Relaxed structures from a DFT study of the aqueous cleavage of the Si-O bond of SiF3-OSi(OSiH3)3 (a cluster model of SiO2) by HF with H3O⁺; 3 further explicit waters, its parts already together

They can include metastable forms and fragments. Learned potentials proposed many of the starting structures.

The reactants' complex (4 F, 19 H, 8 O and 5 Si atoms, charge +1, singlet), relaxed in B3LYP-D4 in a continuum of water:
36
pbc="F F F"
F 0.342 -3.171 -2.002
Si 0.034 -1.711 -2.518
F 1.126 -1.399 -3.627
F -1.356 -1.721 -3.273
O 0.104 -0.626 -1.369
Si 0.338 0.855 -0.74
O -1.117 1.509 -0.432
Si -1.909 2.945 -0.777
O 1.125 1.79 -1.776
Si 2.495 2.372 -2.5
O 1.165 0.629 0.636
Si 1.551 1.466 2.03
F -2.039 -2.524 -0.521
O 1.936 -2.16 0.705
O -2.726 -0.583 0.645
O -1.464 -1.305 2.972
O -0.345 -3.037 1.359
H -1.105 4.072 -0.255
H -3.218 2.866 -0.096
H -2.079 3.064 -2.241
H 3.584 2.429 -1.499
H 2.866 1.469 -3.612
H 2.189 3.725 -3.013
H 2.909 1.042 2.428
H 1.503 2.916 1.743
H 0.566 1.112 3.077
H -2.377 -1.616 -0.031
H 2.614 -2.337 1.376
H 0.602 -2.693 1.094
H 1.834 -1.188 0.681
H -2.26 0.201 0.285
H -2.346 -0.727 1.548
H -1.999 -1.667 3.698
H -0.873 -0.652 3.383
H -0.718 -2.404 2.056
H -0.951 -2.94 0.565

The products' complex (4 F, 19 H, 8 O and 5 Si atoms, charge +1, singlet), relaxed in B3LYP-D4 in a continuum of water:
36
pbc="F F F"
F -0.826 -4.448 -0.881
Si -0.282 -2.933 -0.698
F -1.193 -2.371 -1.97
F 0.572 -3.325 0.676
O -0.839 1.511 0.367
Si 0.586 1.182 -0.404
O 1.43 2.555 -0.427
Si 2.505 3.608 -1.101
O 0.277 0.629 -1.881
Si -0.386 0.569 -3.386
O 1.372 0.056 0.44
Si 2.658 -0.541 1.275
F 1.093 -2.595 -1.491
O -2.898 -0.081 -0.416
O -0.966 1.115 2.869
O -1.209 -1.868 0.305
O -0.888 -1.462 2.854
H 3.879 3.227 -0.699
H 2.19 4.965 -0.601
H 2.382 3.564 -2.577
H -1.852 0.383 -3.276
H 0.224 -0.556 -4.127
H -0.104 1.844 -4.088
H 3.381 -1.522 0.436
H 3.568 0.572 1.639
H 2.154 -1.196 2.504
H -0.961 0.094 2.941
H -3.721 -0.05 0.098
H -1.65 1.045 0.038
H -3.163 -0.068 -1.352
H -0.93 1.343 1.857
H -1.807 1.447 3.234
H -1.938 -1.237 -0.034
H -1.051 -1.758 1.301
H -0.036 -1.79 3.192
H -1.572 -1.907 3.384

An intermediate (4 F, 19 H, 8 O and 5 Si atoms, charge +1, singlet), relaxed in B3LYP-D4 in a continuum of water:
36
pbc="F F F"
F 2.326 -0.825 -1.578
Si 1.529 0.599 -1.989
F 0.665 -0.227 -3.124
F 2.954 1.285 -2.37
O 0.861 0.762 -0.489
Si 0.724 -0.104 0.864
O 0.03 -1.551 0.555
Si 0.487 -3.148 0.748
O -0.294 0.742 1.832
Si -0.262 1.182 3.449
O 2.12 -0.329 1.636
Si 3.774 -0.318 1.551
F 0.751 2.029 -2.505
O -2.563 -1.12 -0.519
O -2.505 1.346 0.338
O -2.09 -0.175 -2.86
O -1.863 2.248 -1.989
H 1.781 -3.38 0.072
H 0.604 -3.448 2.192
H -0.584 -3.957 0.131
H -1.558 1.837 3.719
H -0.096 -0.032 4.278
H 0.861 2.118 3.675
H 4.21 0.733 0.605
H 4.244 -1.646 1.098
H 4.282 -0.031 2.91
H -0.897 2.368 -2.148
H -3.243 -1.794 -0.357
H -2.321 3.014 -2.372
H -1.726 -1.446 -0.119
H -1.706 1.285 0.93
H -2.711 0.389 0.071
H -1.157 -0.379 -3.102
H -2.296 -0.66 -1.98
H -2.229 1.814 -0.53
H -2.099 0.82 -2.623

An intermediate (4 F, 19 H, 8 O and 5 Si atoms, charge +1, singlet), relaxed in B3LYP-D4 in a continuum of water:
36
pbc="F F F"
F -1.106 -3.277 -2.114
Si -0.809 -1.733 -1.592
F -2.41 -1.337 -1.382
F 0.85 -1.973 -1.518
O -0.433 -0.038 -0.828
Si 1.043 0.63 -0.372
O 0.658 2.077 0.216
Si 0.414 3.045 1.536
O 1.994 0.792 -1.651
Si 2.85 0.191 -2.932
O 1.688 -0.291 0.777
Si 2.689 -1.532 1.216
F -0.743 -1.069 -3.111
O -2.447 1.624 -0.762
O -2.845 1.126 1.724
O -0.891 -2.4 0.185
O -1.247 -0.792 2.285
H 0.249 2.201 2.742
H -0.809 3.842 1.295
H 1.583 3.939 1.694
H 3.795 1.25 -3.351
H 1.929 -0.128 -4.043
H 3.599 -1.016 -2.519
H 1.887 -2.766 1.378
H 3.73 -1.729 0.184
H 3.309 -1.165 2.509
H -3.761 0.836 1.894
H -2.221 2.553 -0.944
H -1.218 0.598 -0.846
H -3.176 1.398 -1.366
H -2.208 0.349 1.957
H -2.752 1.345 0.727
H -0.189 -3.024 0.435
H -1.022 -1.778 0.957
H -0.394 -0.433 2.589
H -1.587 -1.314 3.032

An intermediate (4 F, 19 H, 8 O and 5 Si atoms, charge +1, singlet), relaxed in B3LYP-D4 in a continuum of water:
36
pbc="F F F"
F -2.004 -1.601 -0.523
Si -0.568 -2.057 -1.252
F 0.914 -2.575 -1.845
F -1.347 -3.309 -2.038
O 0.305 -0.864 -0.281
Si -0.155 0.099 0.947
O -0.866 -0.656 2.17
Si -1.453 -1.924 3.043
O 1.182 0.847 1.46
Si 2.01 2.259 1.666
O -1.196 1.245 0.37
Si -2.637 1.881 0.943
F -0.787 -0.977 -2.554
O -0.57 1.557 -2.211
O -0.32 -3.273 0.247
O 1.982 1.987 -2.359
O 2.556 -0.302 -1.262
H -2.582 -2.56 2.331
H -1.926 -1.375 4.334
H -0.375 -2.909 3.288
H 1.47 2.984 2.839
H 3.433 1.919 1.886
H 1.87 3.099 0.452
H -3.64 0.801 1.064
H -3.063 2.887 -0.052
H -2.396 2.508 2.261
H -0.824 1.603 -1.242
H -0.666 0.587 -2.456
H 2.763 -0.977 -1.935
H 1.635 -0.565 -0.835
H 0.602 -3.475 0.485
H -0.782 -4.127 0.172
H 2.288 2.744 -1.829
H 0.421 1.789 -2.286
H 2.307 2.144 -3.263
H 2.419 0.587 -1.736

An intermediate (4 F, 19 H, 8 O and 5 Si atoms, charge +1, singlet), relaxed in B3LYP-D4 in a continuum of water:
36
pbc="F F F"
F 1.633 -2.837 3.009
Si 1.238 -1.537 2.087
F 1.427 -2.363 0.707
F 2.421 -0.619 2.672
O 0.772 -0.099 0.982
Si 0.899 0.084 -0.692
O -0.244 -0.826 -1.386
Si -0.702 -2.388 -1.748
O 0.593 1.626 -0.944
Si 0.463 3.14 -1.586
O 2.373 -0.334 -1.143
Si 3.722 -1.284 -1.26
F -0.224 -1.38 2.76
O -2.61 1.373 0.794
O -2.349 1.231 -1.745
O -2.81 -1.058 1.509
O -0.321 1.919 2.095
H -1.755 -2.283 -2.78
H -1.235 -3.034 -0.53
H 0.467 -3.133 -2.265
H 1.773 3.817 -1.454
H -0.568 3.876 -0.824
H 0.086 3.041 -3.013
H 4.296 -1.473 0.091
H 4.685 -0.577 -2.132
H 3.355 -2.59 -1.851
H -0.456 1.834 3.054
H -1.77 1.703 1.219
H -1.998 -1.282 1.999
H -2.496 1.355 -0.231
H -3.185 0.978 -2.168
H -1.745 0.48 -1.891
H -2.723 0.391 1.102
H -3.54 -1.232 2.125
H 0.381 0.719 1.475
H 0.147 2.762 1.965
